Relaxed structures from a DFT study of F on N's site next to interstitial F in GaN (P63mc)

They can include metastable forms and reference structures, such as a clean host or a free molecule. Learned potentials proposed many of the starting structures, and made any amorphous part.

A periodic cell (F2Ga78N77, charge +1), relaxed in HSE06:
157
Lattice="11.1469 -2.7582 5.178 -1.5924 -8.2745 10.356 6.3697 -5.5163 -10.356" pbc="T T T"
N 7.963 -6.435 -8.392
Ga 6.36 -7.356 -7.778
N 6.362 -7.356 -5.826
N 9.566 -7.36 -5.823
N 12.739 -7.36 -5.822
N 4.753 -4.609 -5.848
Ga 6.373 -9.185 -5.178
Ga 7.963 -6.464 -5.224
Ga 4.774 -6.435 -5.186
Ga 11.149 -6.439 -5.178
N 7.965 -6.454 -3.258
N 6.291 -3.628 -3.345
N 6.373 -9.181 -3.223
N 9.56 -9.199 -3.233
N 12.742 -9.195 -3.234
N 15.917 -9.201 -3.238
N 4.779 -6.425 -3.226
N 11.144 -6.433 -3.222
N 3.158 -3.667 -3.238
Ga 7.888 -4.584 -2.93
Ga 4.781 -10.098 -2.59
Ga 7.965 -10.107 -2.591
Ga 11.155 -10.117 -2.597
Ga 14.33 -10.115 -2.591
Ga 9.562 -7.365 -2.599
Ga 12.736 -7.359 -2.589
Ga 15.908 -7.363 -2.615
Ga 6.367 -7.345 -2.593
Ga 4.746 -4.583 -2.609
F 7.092 -4.676 -1.185
N 6.364 -12.865 -0.631
N 4.769 -10.114 -0.638
N 7.962 -10.116 -0.636
N 11.174 -10.145 -0.645
N 14.333 -10.118 -0.638
N 3.179 -7.355 -0.642
N 6.364 -7.36 -0.632
N 9.592 -7.432 -0.649
N 12.734 -7.36 -0.638
N 4.63 -4.592 -0.643
N 11.284 -4.585 -0.64
N 3.173 -1.83 -0.633
Ga 7.957 -11.951 0.002
Ga 11.161 -11.972 -0.003
Ga 14.329 -11.952 0
Ga 4.777 -11.947 0.014
Ga 9.59 -9.257 -0.003
Ga 6.355 -9.22 -0.002
Ga 12.745 -9.197 -0.003
Ga 4.757 -6.43 0.001
Ga 11.149 -6.432 0.004
Ga 14.325 -6.438 -0.013
F 8.815 -5.003 0.018
Ga 3.084 -3.668 0.007
Ga 6.087 -3.575 0.027
Ga 1.588 -0.906 0.013
Ga 7.994 -6.717 0.107
N 9.562 -14.719 1.944
N 11.149 -11.959 1.949
N 3.181 -9.187 1.939
N 6.373 -9.199 1.946
N 12.736 -9.194 1.95
N 1.589 -6.431 1.95
N 6.383 -3.694 1.91
N 4.775 -11.952 1.964
N 7.964 -11.957 1.957
N 14.331 -11.948 1.952
N 9.561 -9.207 1.951
N 7.946 -6.49 2.006
N 4.775 -6.44 1.951
N 11.13 -6.427 1.956
N 3.177 -3.678 1.956
N 9.622 -3.62 2.045
Ga 7.999 -4.608 2.546
Ga 6.37 -12.87 2.59
Ga 9.56 -12.876 2.585
Ga 12.74 -12.868 2.587
Ga 4.773 -10.103 2.568
Ga 7.965 -10.116 2.586
Ga 11.152 -10.122 2.59
Ga 14.329 -10.108 2.584
Ga 3.176 -7.353 2.585
Ga 6.343 -7.375 2.622
Ga 9.568 -7.377 2.619
Ga 12.724 -7.356 2.581
Ga 1.585 -4.598 2.597
Ga 4.769 -4.61 2.592
Ga 11.189 -4.603 2.637
Ga 3.189 -1.841 2.584
Ga 6.379 -1.839 2.59
N 9.558 -12.876 4.54
N 12.736 -12.872 4.536
N 1.649 -10.117 4.528
N 4.79 -10.086 4.51
N 7.967 -10.114 4.542
N 11.143 -10.118 4.541
N 12.684 -7.362 4.533
N 3.186 -7.343 4.537
N 1.594 -4.588 4.545
N 4.784 -4.597 4.534
N 7.964 -4.598 4.508
N 14.329 -15.613 4.575
N 6.365 -12.87 4.557
N 6.36 -7.36 4.561
N 9.541 -7.363 4.559
N 11.153 -4.6 4.571
Ga 4.729 -11.925 5.083
Ga 12.729 -14.703 5.183
Ga 11.15 -11.951 5.175
Ga 7.978 -11.947 5.152
Ga 14.323 -11.949 5.17
Ga 3.211 -9.179 5.17
Ga 6.378 -9.198 5.179
Ga 9.557 -9.199 5.187
Ga 12.731 -9.196 5.175
Ga 1.603 -6.421 5.181
Ga 4.775 -6.434 5.182
Ga 7.952 -6.432 5.172
Ga 11.12 -6.44 5.194
Ga 3.192 -3.68 5.173
Ga 6.378 -3.682 5.17
Ga 9.548 -3.677 5.168
N 12.726 -14.706 7.127
N 7.95 -11.962 7.145
N 11.147 -11.947 7.125
N 3.181 -9.177 7.124
N 6.374 -9.202 7.135
N 9.549 -9.202 7.141
N 1.593 -6.426 7.132
N 4.779 -6.439 7.131
N 7.958 -6.436 7.127
N 11.141 -6.44 7.139
Ga 4.766 -10.102 7.732
Ga 9.57 -12.873 7.772
Ga 12.744 -12.869 7.756
Ga 1.599 -10.109 7.768
Ga 7.961 -10.118 7.77
Ga 11.15 -10.112 7.768
Ga 6.371 -7.358 7.764
Ga 9.548 -7.354 7.764
Ga 0.006 -7.345 7.773
Ga 3.183 -7.344 7.764
N 4.764 -10.103 9.698
N 7.977 -10.12 9.729
N 11.16 -10.102 9.724
N 6.379 -7.382 9.719
N 3.182 -7.345 9.717
N 9.557 -7.342 9.717
Ga 3.161 -9.165 10.35
Ga 11.255 -11.94 10.36
Ga 6.371 -9.21 10.369
Ga 9.586 -9.153 10.361
Ga 8.329 -11.802 10.518
N 11.163 -11.941 12.313
N 6.375 -9.198 12.314
N 9.563 -9.177 12.311
Ga 7.976 -10.066 12.999

A periodic cell (F2Ga78N77, charge +1), relaxed in DD-r2SCAN (18.4% exact exchange):
157
Lattice="11.0986 -2.7462 5.1569 -1.5855 -8.2385 10.3138 6.342 -5.4924 -10.3138" pbc="T T T"
N 7.928 -6.407 -8.357
Ga 6.332 -7.325 -7.745
N 6.334 -7.324 -5.801
N 9.524 -7.328 -5.798
N 12.683 -7.329 -5.798
N 4.732 -4.59 -5.823
Ga 6.344 -9.146 -5.155
Ga 4.753 -6.407 -5.163
Ga 7.928 -6.436 -5.201
Ga 11.101 -6.412 -5.156
N 6.263 -3.613 -3.329
N 9.518 -9.159 -3.219
N 12.686 -9.155 -3.22
N 15.847 -9.161 -3.224
N 6.345 -9.142 -3.209
N 4.757 -6.398 -3.212
N 7.929 -6.426 -3.242
N 11.095 -6.405 -3.208
N 3.143 -3.652 -3.224
Ga 7.852 -4.565 -2.911
Ga 4.76 -10.055 -2.578
Ga 7.93 -10.064 -2.579
Ga 11.106 -10.074 -2.584
Ga 14.267 -10.072 -2.579
Ga 6.339 -7.313 -2.581
Ga 9.52 -7.334 -2.587
Ga 12.681 -7.328 -2.577
Ga 15.838 -7.331 -2.603
Ga 4.724 -4.564 -2.597
F 7.059 -4.662 -1.178
N 6.336 -12.81 -0.627
N 4.748 -10.071 -0.634
N 7.927 -10.073 -0.632
N 11.124 -10.101 -0.641
N 14.27 -10.075 -0.634
N 9.549 -7.399 -0.645
N 3.164 -7.324 -0.639
N 6.336 -7.328 -0.628
N 12.679 -7.329 -0.635
N 4.609 -4.573 -0.64
N 11.235 -4.566 -0.636
N 3.159 -1.823 -0.629
Ga 4.756 -11.896 0.016
Ga 7.923 -11.9 0.004
Ga 11.112 -11.92 -0.001
Ga 14.266 -11.901 0.001
Ga 6.328 -9.18 0
Ga 9.547 -9.217 -0.001
Ga 12.689 -9.158 -0.001
Ga 4.735 -6.402 0.002
Ga 11.1 -6.404 0.005
Ga 14.263 -6.41 -0.011
F 8.775 -4.98 0.016
Ga 3.069 -3.652 0.009
Ga 6.064 -3.564 0.026
Ga 1.58 -0.903 0.015
Ga 7.958 -6.682 0.105
N 9.52 -14.656 1.937
N 11.099 -11.908 1.942
N 14.269 -11.897 1.945
N 6.345 -9.159 1.94
N 9.519 -9.167 1.945
N 12.68 -9.154 1.943
N 3.167 -9.148 1.933
N 1.581 -6.404 1.943
N 4.754 -6.413 1.943
N 11.081 -6.399 1.948
N 3.164 -3.663 1.95
N 6.356 -3.68 1.902
N 4.754 -11.901 1.957
N 7.929 -11.906 1.95
N 7.911 -6.461 1.997
N 9.58 -3.605 2.038
Ga 7.965 -4.589 2.537
Ga 6.342 -12.815 2.582
Ga 9.518 -12.821 2.576
Ga 12.684 -12.813 2.578
Ga 4.752 -10.06 2.559
Ga 7.93 -10.073 2.578
Ga 11.103 -10.079 2.581
Ga 14.266 -10.065 2.575
Ga 3.162 -7.322 2.575
Ga 6.315 -7.343 2.612
Ga 9.525 -7.345 2.609
Ga 12.667 -7.324 2.572
Ga 1.578 -4.578 2.588
Ga 4.748 -4.591 2.582
Ga 11.14 -4.584 2.628
Ga 3.174 -1.834 2.575
Ga 6.351 -1.832 2.58
N 6.337 -12.814 4.54
N 9.516 -12.821 4.523
N 12.68 -12.816 4.519
N 1.641 -10.074 4.511
N 7.932 -10.071 4.525
N 11.094 -10.074 4.524
N 4.769 -10.043 4.493
N 3.171 -7.312 4.52
N 6.332 -7.329 4.542
N 9.499 -7.332 4.541
N 12.628 -7.33 4.516
N 1.586 -4.568 4.528
N 4.763 -4.577 4.517
N 7.929 -4.578 4.491
N 14.267 -15.546 4.558
N 11.104 -4.581 4.554
Ga 4.708 -11.874 5.065
Ga 7.942 -11.896 5.134
Ga 6.35 -3.667 5.15
Ga 9.506 -3.662 5.148
Ga 12.673 -14.64 5.163
Ga 11.101 -11.9 5.156
Ga 14.261 -11.898 5.15
Ga 6.349 -9.158 5.16
Ga 9.515 -9.16 5.167
Ga 12.674 -9.157 5.155
Ga 3.196 -9.14 5.151
Ga 1.595 -6.394 5.161
Ga 4.754 -6.406 5.162
Ga 7.917 -6.404 5.153
Ga 11.071 -6.413 5.174
Ga 3.177 -3.665 5.153
N 12.67 -14.643 7.099
N 7.914 -11.911 7.12
N 11.098 -11.896 7.097
N 6.346 -9.163 7.107
N 9.507 -9.163 7.113
N 3.166 -9.138 7.096
N 1.585 -6.399 7.104
N 4.758 -6.411 7.103
N 7.923 -6.409 7.099
N 11.092 -6.412 7.111
Ga 9.528 -12.819 7.743
Ga 12.688 -12.814 7.727
Ga 1.591 -10.066 7.738
Ga 4.745 -10.059 7.702
Ga 7.925 -10.074 7.74
Ga 11.102 -10.069 7.738
Ga 0.006 -7.314 7.743
Ga 3.168 -7.312 7.734
Ga 6.343 -7.326 7.734
Ga 9.506 -7.323 7.734
N 4.744 -10.062 9.659
N 7.941 -10.077 9.691
N 11.111 -10.059 9.686
N 6.351 -7.35 9.681
N 3.168 -7.314 9.679
N 9.514 -7.311 9.679
Ga 11.206 -11.889 10.319
Ga 6.343 -9.171 10.328
Ga 3.148 -9.127 10.309
Ga 9.543 -9.114 10.321
Ga 8.29 -11.753 10.476
N 11.114 -11.889 12.264
N 6.347 -9.158 12.265
N 9.521 -9.138 12.262
Ga 7.941 -10.023 12.948

A periodic cell (F2Ga78N77, charge +1), relaxed in r2SCAN:
157
Lattice="11.1433 -2.7573 5.1844 -1.5919 -8.2718 10.3687 6.3676 -5.5145 -10.3687" pbc="T T T"
N 7.96 -6.433 -8.402
Ga 6.358 -7.354 -7.785
N 4.751 -4.608 -5.854
N 6.359 -7.354 -5.833
N 9.563 -7.358 -5.83
N 12.735 -7.358 -5.83
Ga 6.37 -9.182 -5.182
Ga 7.96 -6.462 -5.228
Ga 4.772 -6.433 -5.189
Ga 11.146 -6.438 -5.182
N 7.962 -6.454 -3.261
N 6.289 -3.628 -3.347
N 6.371 -9.179 -3.227
N 9.557 -9.196 -3.237
N 12.737 -9.192 -3.239
N 15.911 -9.198 -3.242
N 4.777 -6.424 -3.229
N 11.14 -6.431 -3.226
N 3.156 -3.667 -3.242
Ga 7.886 -4.585 -2.925
Ga 4.779 -10.094 -2.59
Ga 7.962 -10.104 -2.592
Ga 11.151 -10.114 -2.597
Ga 14.325 -10.113 -2.591
Ga 9.558 -7.363 -2.6
Ga 12.732 -7.357 -2.589
Ga 15.902 -7.361 -2.615
Ga 6.364 -7.343 -2.594
Ga 4.743 -4.583 -2.608
F 7.069 -4.712 -1.191
N 6.362 -12.861 -0.631
N 4.767 -10.112 -0.639
N 7.959 -10.114 -0.636
N 11.169 -10.141 -0.645
N 14.328 -10.115 -0.638
N 3.176 -7.354 -0.643
N 6.358 -7.361 -0.633
N 9.587 -7.426 -0.649
N 12.73 -7.358 -0.639
N 4.623 -4.591 -0.642
N 11.281 -4.584 -0.64
N 3.171 -1.83 -0.634
Ga 11.157 -11.968 0
Ga 4.776 -11.944 0.017
Ga 7.955 -11.949 0.005
Ga 14.323 -11.949 0.003
Ga 9.585 -9.253 0
Ga 6.353 -9.219 0.002
Ga 12.74 -9.194 0
Ga 4.753 -6.429 0.003
Ga 11.145 -6.429 0.006
Ga 14.32 -6.436 -0.01
F 8.802 -4.988 0.013
Ga 3.08 -3.666 0.011
Ga 6.089 -3.582 0.027
Ga 1.587 -0.906 0.016
Ga 7.987 -6.708 0.104
N 9.559 -14.715 1.947
N 3.18 -9.185 1.942
N 6.371 -9.197 1.95
N 6.381 -3.695 1.912
N 7.961 -11.954 1.959
N 11.144 -11.956 1.952
N 4.773 -11.949 1.966
N 14.326 -11.945 1.954
N 9.557 -9.204 1.954
N 12.731 -9.191 1.952
N 7.942 -6.486 2.005
N 1.588 -6.43 1.952
N 4.773 -6.439 1.953
N 11.125 -6.424 1.958
N 3.175 -3.678 1.96
N 9.62 -3.617 2.049
Ga 7.998 -4.606 2.549
Ga 6.368 -12.867 2.596
Ga 9.556 -12.873 2.591
Ga 12.735 -12.864 2.593
Ga 4.771 -10.1 2.574
Ga 7.962 -10.114 2.592
Ga 11.148 -10.119 2.596
Ga 14.324 -10.105 2.59
Ga 3.174 -7.351 2.59
Ga 6.341 -7.372 2.626
Ga 9.563 -7.374 2.623
Ga 12.718 -7.353 2.587
Ga 1.583 -4.597 2.603
Ga 4.767 -4.609 2.596
Ga 11.186 -4.602 2.643
Ga 3.187 -1.841 2.59
Ga 6.377 -1.84 2.595
N 9.555 -12.873 4.547
N 12.731 -12.868 4.542
N 1.649 -10.115 4.534
N 4.789 -10.083 4.516
N 7.965 -10.111 4.548
N 11.139 -10.115 4.547
N 12.677 -7.36 4.539
N 3.184 -7.342 4.543
N 4.782 -4.596 4.54
N 7.961 -4.596 4.512
N 14.324 -15.609 4.582
N 6.363 -12.866 4.561
N 6.358 -7.358 4.565
N 9.537 -7.361 4.563
N 1.593 -4.587 4.551
N 11.149 -4.599 4.577
Ga 4.728 -11.922 5.093
Ga 12.724 -14.699 5.192
Ga 7.974 -11.945 5.162
Ga 11.146 -11.948 5.184
Ga 14.318 -11.946 5.179
Ga 3.21 -9.177 5.179
Ga 6.376 -9.195 5.188
Ga 9.553 -9.197 5.195
Ga 12.725 -9.194 5.184
Ga 1.602 -6.419 5.19
Ga 4.773 -6.432 5.191
Ga 7.949 -6.429 5.18
Ga 11.115 -6.438 5.202
Ga 3.19 -3.679 5.182
Ga 6.376 -3.681 5.177
Ga 9.544 -3.676 5.176
N 12.721 -14.702 7.136
N 11.143 -11.944 7.134
N 3.18 -9.176 7.134
N 6.372 -9.199 7.144
N 9.546 -9.199 7.15
N 1.593 -6.425 7.141
N 4.777 -6.437 7.14
N 7.955 -6.434 7.135
N 11.137 -6.438 7.148
N 7.947 -11.958 7.158
Ga 4.766 -10.1 7.744
Ga 9.566 -12.87 7.785
Ga 12.739 -12.866 7.769
Ga 1.598 -10.106 7.78
Ga 7.958 -10.114 7.782
Ga 11.146 -10.109 7.78
Ga 6.368 -7.356 7.776
Ga 9.544 -7.352 7.776
Ga 0.006 -7.343 7.785
Ga 3.182 -7.342 7.776
N 4.766 -10.106 9.709
N 7.974 -10.114 9.741
N 11.157 -10.099 9.737
N 6.376 -7.38 9.731
N 3.182 -7.345 9.729
N 9.553 -7.339 9.729
Ga 11.252 -11.937 10.375
Ga 3.162 -9.166 10.365
Ga 6.369 -9.208 10.385
Ga 9.583 -9.149 10.377
Ga 8.328 -11.795 10.533
N 11.161 -11.937 12.329
N 6.373 -9.195 12.329
N 9.561 -9.174 12.327
Ga 7.974 -10.062 13.018
